Relaxed structures: P21/c ZrO2(110) on I4/mmm Sr4P2O(101)

2 cells of ZrO2(110) on 2 of Sr4P2O(101), with [1-11] along [1-1-1]; the film is strained by +3.6% and −0.4% in the plane and −0.9% along its normal. The learned potential PET-MAD placed the film on the substrate, for up to three pairs of terminations. DFT then relaxed up to 6 Å on each side of the interface, with the rest of the substrate held and the rest of the film rigid, and the same atoms of each slab alone.

The interface (90 O, 20 P, 40 Sr and 40 Zr atoms), relaxed in r2SCAN+rVV10:
190
Lattice="2.398 8.3265 0 -9.592 0 0 0 0 53.76" pbc="T T F"
Sr -7.208 1.209 7.019
Sr -2.412 1.209 7.019
Sr -4.794 5.806 7.649
Sr 0.002 5.806 7.649
P -7.193 3.919 7.705
P -2.397 3.919 7.705
P -7.207 8.236 8.465
P -2.411 8.236 8.465
Sr -4.8 2.813 9.613
Sr -0.004 2.813 9.613
O -4.797 5.59 10.137
O -0.001 5.59 10.137
Sr -7.195 5.558 10.199
Sr -2.399 5.558 10.199
Sr -4.798 8.115 10.959
Sr -0.002 8.115 10.959
P -7.194 2.771 11.882
P -2.398 2.771 11.882
Sr -4.796 4.834 12.502
Sr 0 4.834 12.502
P -7.194 6.898 13.123
P -2.398 6.898 13.123
Sr -4.796 1.471 13.995
Sr 0 1.471 13.995
Sr -7.194 4.144 14.799
O -4.796 4.144 14.799
Sr -2.398 4.144 14.799
O 0 4.144 14.799
Sr -4.796 6.816 15.602
Sr 0 6.816 15.602
P -7.194 1.39 16.474
P -2.398 1.39 16.474
Sr -4.796 3.453 17.095
Sr 0 3.453 17.095
P -7.194 5.516 17.716
P -2.398 5.516 17.716
Sr -4.796 0.09 18.588
Sr 0 0.09 18.588
Sr -7.194 2.762 19.392
O -4.796 2.762 19.392
Sr -2.398 2.762 19.392
O 0 2.762 19.392
Sr -4.796 5.435 20.195
Sr 0 5.435 20.195
P -7.194 0.008 21.067
P -2.398 0.008 21.067
Sr -4.796 2.072 21.688
Sr 0 2.072 21.688
P -7.194 4.135 22.308
P -2.398 4.135 22.308
Sr -7.194 7.035 23.18
Sr -2.398 7.035 23.18
Sr -7.174 1.347 23.85
O -0.027 1.187 23.965
O -4.769 1.431 24.029
Sr -2.407 1.335 24.055
Sr -4.877 4.127 24.524
Sr -0.106 4.145 24.937
P -4.755 6.948 25.523
P -0.017 7.037 25.804
Sr -9.364 0.611 26.227
P -7.263 3.019 26.264
Sr -4.887 1.124 26.504
P -2.341 2.908 27.451
Sr -6.906 5.598 27.489
Sr -2.782 6.107 27.984
Sr -2.069 0.025 28.461
O -5.533 0.314 28.619
O -6.807 7.863 28.609
Sr -7.71 1.631 28.76
O -6.946 5.021 30.106
O -3.217 0.782 30.328
O -5.057 2.68 30.32
O -2.858 6.722 30.397
O 0.802 6.848 30.354
O 0.766 2.738 30.491
Zr -2.995 2.91 30.499
Zr -5.36 0.492 30.588
Zr -6.658 7.168 30.56
O -1.457 4.405 30.667
O -7.475 0.254 30.793
Zr 0.557 4.778 30.854
O -3.843 4.377 31.717
O -0.298 0.259 31.764
Zr -5.857 4.002 31.863
Zr 0.078 8.18 32.004
Zr -2.418 5.834 32.119
Zr -8.376 1.706 32.185
O -2.362 2.049 32.243
O -5.945 6.138 32.209
O -6.304 1.921 32.414
O -0.306 6.011 32.436
O -8.049 4.035 32.5
O -2.072 8.091 32.454
O 0.036 2.356 33.821
O -3.571 6.498 33.811
O -7.808 0.218 33.857
O -1.813 4.382 33.878
O -2.045 0.152 34.015
O -5.594 4.288 33.966
Zr -5.683 0.479 34.085
Zr 0.31 4.649 34.141
Zr -5.8 6.44 34.248
Zr -2.226 2.326 34.282
O -4.205 1.881 34.494
O -7.801 6.062 34.486
O -6.64 1.966 35.34
O -0.645 6.13 35.34
Zr -8.627 1.525 35.576
Zr -2.632 5.689 35.576
Zr -5.173 3.37 35.756
O 0.757 3.695 35.848
Zr 0.822 7.533 35.756
O -2.84 7.858 35.848
O -1.279 1.501 36.035
O -3.048 3.613 35.989
O -4.876 5.665 36.035
O -6.645 7.776 35.989
O -6.355 4.032 37.418
O -0.361 8.196 37.418
O -4.59 1.921 37.465
O 1.405 6.084 37.465
O -8.396 1.841 37.604
O -2.401 6.004 37.604
Zr -2.464 2.165 37.695
Zr -6.061 6.329 37.695
Zr 0.99 4.007 37.876
Zr -2.607 8.17 37.876
O -0.998 3.568 38.114
O -4.595 7.732 38.114
O -3.439 3.655 38.944
O -7.036 7.818 38.944
Zr -5.426 3.213 39.18
Zr 0.569 7.377 39.18
Zr -7.967 0.895 39.361
Zr -1.972 5.058 39.361
O -2.037 1.22 39.453
O -5.634 5.383 39.453
O -5.842 1.138 39.594
O -7.67 3.189 39.639
O 0.153 5.301 39.594
O -1.675 7.353 39.639
O 0.443 1.557 41.022
O -3.154 5.721 41.022
O -1.389 3.609 41.069
O -4.986 7.772 41.069
O -5.194 3.529 41.208
O 0.801 7.692 41.208
Zr 0.737 3.854 41.3
Zr -2.86 8.017 41.3
Zr -1.804 1.532 41.481
Zr -5.4 5.695 41.481
O -3.792 1.093 41.718
O -7.389 5.256 41.718
O -6.214 1.143 42.577
O -0.219 5.306 42.577
Zr -8.218 0.755 42.739
Zr -2.223 4.919 42.739
Zr -4.725 2.58 42.92
Zr 1.27 6.743 42.92
O -8.362 2.918 43.057
O -2.367 7.082 43.057
O -0.886 0.711 43.242
O -2.642 2.856 43.161
O -4.483 4.874 43.242
O -6.239 7.019 43.161
O -5.933 3.162 44.575
O 0.062 7.325 44.575
O -4.052 1.17 44.708
O -7.649 5.333 44.708
O -8.152 1.038 44.791
O -2.157 5.201 44.791
Zr -1.953 1.321 45.025
Zr -5.55 5.485 45.025
O -0.578 2.871 45.202
Zr -8.12 3.22 45.175
O -4.175 7.035 45.202
Zr -2.125 7.383 45.175
Zr -4.989 2.422 46.25
Zr 1.006 6.585 46.25
Zr -7.444 0.148 46.364
Zr -1.45 4.311 46.364
O -2.872 2.772 46.474
O -6.469 6.935 46.474
O -1.418 0.272 46.596
O -5.015 4.435 46.596
O -5.407 0.353 46.703
O 0.588 4.516 46.703
O -7.13 2.239 46.758
O -1.135 6.402 46.758

The strained slab of P21/c ZrO2(110) alone (80 O and 40 Zr atoms), relaxed in r2SCAN+rVV10:
120
Lattice="2.398 8.3265 0 -9.592 0 0 0 0 30.24" pbc="T T F"
O -3.303 0.831 6.9
O -5.029 2.724 6.948
O -6.9 4.995 6.9
O 0.966 6.887 6.948
O 0.567 2.798 7.068
O -3.03 6.961 7.069
O -7.562 0.304 7.175
O -1.567 4.467 7.175
Zr -2.982 2.926 7.282
Zr -6.579 7.09 7.282
Zr -5.444 0.649 7.395
Zr 0.551 4.813 7.395
O -0.254 0.189 8.456
Zr -5.906 4.011 8.476
O -3.851 4.352 8.456
Zr 0.089 8.175 8.476
Zr -8.48 1.746 8.627
Zr -2.485 5.909 8.627
O -6.371 1.889 8.938
O -2.267 2.033 8.854
O -0.376 6.053 8.938
O -5.865 6.196 8.854
O -8.091 4.062 9.072
O -2.097 8.225 9.072
O 0.048 2.359 10.406
O -3.549 6.522 10.406
O -7.789 0.213 10.487
O -1.794 4.377 10.487
O -2.068 0.145 10.589
O -5.665 4.308 10.589
Zr -5.702 0.488 10.726
Zr 0.293 4.651 10.726
Zr -2.21 2.313 10.904
Zr -5.807 6.477 10.904
O -4.213 1.924 11.062
O -7.81 6.087 11.062
O -6.636 1.977 11.93
O -0.641 6.14 11.93
Zr -8.623 1.535 12.167
Zr -2.628 5.699 12.167
Zr -5.169 3.38 12.347
Zr 0.826 7.543 12.347
O 0.761 3.705 12.439
O -2.836 7.868 12.439
O -1.275 1.511 12.625
O -3.044 3.623 12.58
O -4.872 5.675 12.625
O -6.641 7.786 12.58
O -6.351 4.043 14.008
O -0.356 8.206 14.008
O -4.586 1.931 14.056
O 1.409 6.094 14.056
O -8.391 1.851 14.195
O -2.396 6.014 14.195
Zr -2.459 2.176 14.286
Zr -6.056 6.339 14.286
Zr 0.995 4.017 14.467
Zr -2.602 8.18 14.467
O -0.994 3.579 14.705
O -4.591 7.742 14.705
O -3.435 3.665 15.535
O -7.032 7.828 15.535
Zr -5.421 3.224 15.771
Zr 0.574 7.387 15.771
Zr -7.962 0.905 15.952
O -2.033 1.23 16.044
Zr -1.967 5.068 15.952
O -5.63 5.393 16.044
O -5.837 1.148 16.184
O -7.666 3.2 16.23
O 0.158 5.311 16.184
O -1.671 7.363 16.23
O 0.447 1.567 17.613
O -3.15 5.731 17.613
O -1.384 3.619 17.66
O -4.981 7.782 17.66
O -5.19 3.539 17.799
O 0.805 7.702 17.799
Zr 0.742 3.864 17.89
Zr -2.855 8.027 17.89
Zr -1.799 1.542 18.072
Zr -5.396 5.705 18.072
O -3.787 1.103 18.309
O -7.384 5.267 18.309
O -6.21 1.153 19.168
O -0.215 5.316 19.168
Zr -8.214 0.766 19.33
Zr -2.219 4.929 19.33
Zr -4.72 2.59 19.511
Zr 1.275 6.753 19.511
O -8.357 2.928 19.648
O -2.362 7.092 19.648
O -0.882 0.721 19.832
O -2.638 2.866 19.752
O -4.479 4.884 19.832
O -6.235 7.029 19.752
O -5.928 3.172 21.166
O 0.067 7.335 21.166
O -4.048 1.18 21.299
O -7.645 5.343 21.299
O -8.148 1.048 21.381
O -2.153 5.211 21.381
Zr -1.949 1.332 21.616
Zr -5.546 5.495 21.616
O -0.574 2.881 21.792
Zr -8.115 3.23 21.765
O -4.171 7.045 21.792
Zr -2.12 7.393 21.765
Zr -4.985 2.432 22.841
Zr 1.01 6.595 22.841
Zr -7.44 0.158 22.955
Zr -1.445 4.321 22.955
O -2.867 2.782 23.065
O -6.464 6.946 23.065
O -1.414 0.282 23.187
O -5.011 4.445 23.187
O -5.403 0.363 23.294
O -7.126 2.249 23.349
O 0.592 4.526 23.294
O -1.131 6.412 23.349

The interface (90 O, 20 P, 40 Sr and 40 Zr atoms), relaxed in r2SCAN+rVV10:
190
Lattice="2.398 8.3265 0 -9.592 0 0 0 0 53.76" pbc="T T F"
Sr -7.199 6.709 6.938
Sr -2.403 6.709 6.938
O -4.801 7.309 7.09
O -0.005 7.309 7.09
Sr -7.2 1.104 8.22
Sr -2.404 1.104 8.22
P -7.194 4.094 8.839
P -2.398 4.094 8.839
Sr -4.796 5.967 9.135
Sr 0 5.967 9.135
P -7.199 8.296 9.856
P -2.403 8.296 9.856
Sr -4.798 2.881 10.842
Sr -0.002 2.881 10.842
Sr -7.194 5.599 11.559
O -4.796 5.609 11.56
Sr -2.399 5.599 11.559
O 0 5.609 11.56
Sr -4.796 8.198 12.349
Sr 0 8.198 12.349
P -7.194 2.771 13.221
P -2.398 2.771 13.221
Sr -4.796 4.834 13.842
Sr 0 4.834 13.842
P -7.194 6.898 14.462
P -2.398 6.898 14.462
Sr -4.796 1.471 15.334
Sr 0 1.471 15.334
Sr -7.194 4.144 16.138
O -4.796 4.144 16.138
Sr -2.398 4.144 16.138
O 0 4.144 16.138
Sr -4.796 6.816 16.942
Sr 0 6.816 16.942
P -7.194 1.39 17.814
P -2.398 1.39 17.814
Sr -4.796 3.453 18.434
Sr 0 3.453 18.434
P -7.194 5.516 19.055
P -2.398 5.516 19.055
Sr -4.796 0.09 19.927
Sr 0 0.09 19.927
Sr -7.194 2.762 20.731
O -4.796 2.762 20.731
Sr -2.398 2.762 20.731
O 0 2.762 20.731
Sr -4.796 5.435 21.535
Sr 0 5.435 21.535
P -7.194 0.008 22.407
P -2.398 0.008 22.407
Sr -4.796 2.072 23.027
Sr 0 2.072 23.027
P -2.44 4.146 23.545
P -7.22 4.253 23.501
Sr -2.269 7.005 24.152
Sr -7.495 7.253 24.411
O 0.065 1.31 25.255
Sr -7.131 1.203 25.585
Sr -2.448 1.444 25.626
O -4.842 2.004 25.607
Sr -5.118 4.387 25.719
Sr 0.091 3.958 25.826
P -0.394 6.907 26.378
P -4.857 7.041 27.773
P -7.293 3.691 27.87
P -1.661 2.797 28.109
Sr -2.129 5.689 28.384
Sr 1.607 6.599 28.394
Sr -4.795 2.153 28.483
Sr -8.503 1.246 28.853
O -4.979 4.117 30.241
O 0.932 8.261 30.265
O -6.731 1.79 30.387
O -6.898 5.964 30.442
O -0.813 6.025 30.411
O -3.474 1.746 30.493
Zr -4.849 6.242 30.482
Zr -1.426 2.155 30.556
Zr -7.234 3.862 30.622
O -3.137 7.534 30.743
O 0.378 3.308 30.827
Zr -1.176 8.032 30.954
O -5.69 7.869 31.532
O -2.162 3.664 31.709
Zr -4.186 3.217 31.986
Zr 1.915 7.345 31.982
Zr -6.588 0.839 32.17
Zr -0.587 4.97 32.154
O -0.701 1.138 32.308
O -4.302 5.371 32.296
O 1.459 5.173 32.431
O -4.53 0.964 32.529
O -6.306 3.115 32.471
O -0.262 7.266 32.59
O -7.784 1.489 33.817
O -1.802 5.641 33.823
O -0.066 3.521 33.891
O -3.684 7.681 33.902
O -3.86 3.444 34.025
O -7.359 7.595 33.999
Zr -7.522 3.776 34.116
Zr -1.546 7.937 34.185
Zr -0.463 1.447 34.294
Zr -4.067 5.612 34.312
O -2.441 0.993 34.573
O -6.049 5.163 34.553
O -4.891 1.098 35.376
O 1.104 5.261 35.376
Zr -6.877 0.656 35.612
Zr -0.882 4.82 35.612
Zr -3.423 2.501 35.792
Zr -7.02 6.664 35.792
O -7.085 2.826 35.884
O -1.09 6.989 35.884
O -1.298 2.744 36.025
O -4.895 6.907 36.025
O -9.122 0.632 36.071
O -3.127 4.796 36.071
O -2.84 1.052 37.501
O -4.606 3.163 37.454
O -6.437 5.215 37.501
O 1.389 7.327 37.454
O -6.646 0.972 37.64
O -0.651 5.135 37.64
Zr -0.714 1.296 37.731
Zr -4.311 5.46 37.731
Zr -6.852 3.138 37.912
Zr -0.857 7.301 37.912
O 0.752 2.699 38.15
O -2.845 6.863 38.15
O -1.689 2.786 38.98
O -5.286 6.949 38.98
Zr -3.676 2.344 39.217
Zr -7.273 6.508 39.217
Zr -6.217 0.026 39.397
Zr -0.222 4.189 39.397
O -0.287 0.351 39.489
O -3.884 4.514 39.489
O -4.092 0.269 39.63
O -7.689 4.432 39.63
O -5.92 2.32 39.675
O 0.075 6.484 39.675
O -7.399 0.688 41.058
O 0.361 2.74 41.105
O -1.405 4.851 41.058
O -3.236 6.903 41.105
O -3.445 2.66 41.244
O -7.042 6.823 41.244
Zr -7.105 2.985 41.336
Zr -1.11 7.148 41.336
Zr -0.054 0.663 41.517
Zr -3.651 4.826 41.517
O -2.042 0.224 41.755
O -5.639 4.388 41.755
O -4.465 0.274 42.613
O -8.062 4.437 42.613
Zr -0.474 4.05 42.776
Zr -4.071 8.213 42.776
Zr -2.975 1.711 42.956
Zr -6.572 5.874 42.956
O -6.612 2.049 43.093
O -0.617 6.213 43.093
O -0.892 1.987 43.197
O -4.489 6.15 43.197
O -2.733 4.005 43.278
O -6.33 8.169 43.278
O -4.183 2.293 44.611
O 1.812 6.456 44.611
O -2.302 0.301 44.744
O -5.899 4.464 44.744
O -6.402 0.169 44.827
O -0.407 4.332 44.827
Zr -0.203 0.453 45.062
Zr -3.8 4.616 45.062
O -8.42 2.002 45.238
Zr -6.37 2.351 45.211
O -2.425 6.166 45.238
Zr -0.375 6.514 45.211
Zr -3.239 1.553 46.287
Zr -6.836 5.716 46.287
Zr 0.3 3.442 46.401
Zr -3.297 7.605 46.401
O -1.122 1.903 46.511
O -4.719 6.066 46.511
O -3.265 3.566 46.632
O -6.862 7.729 46.632
O -7.255 3.647 46.739
O -1.26 7.81 46.739
O -5.381 1.37 46.794
O 0.615 5.533 46.794
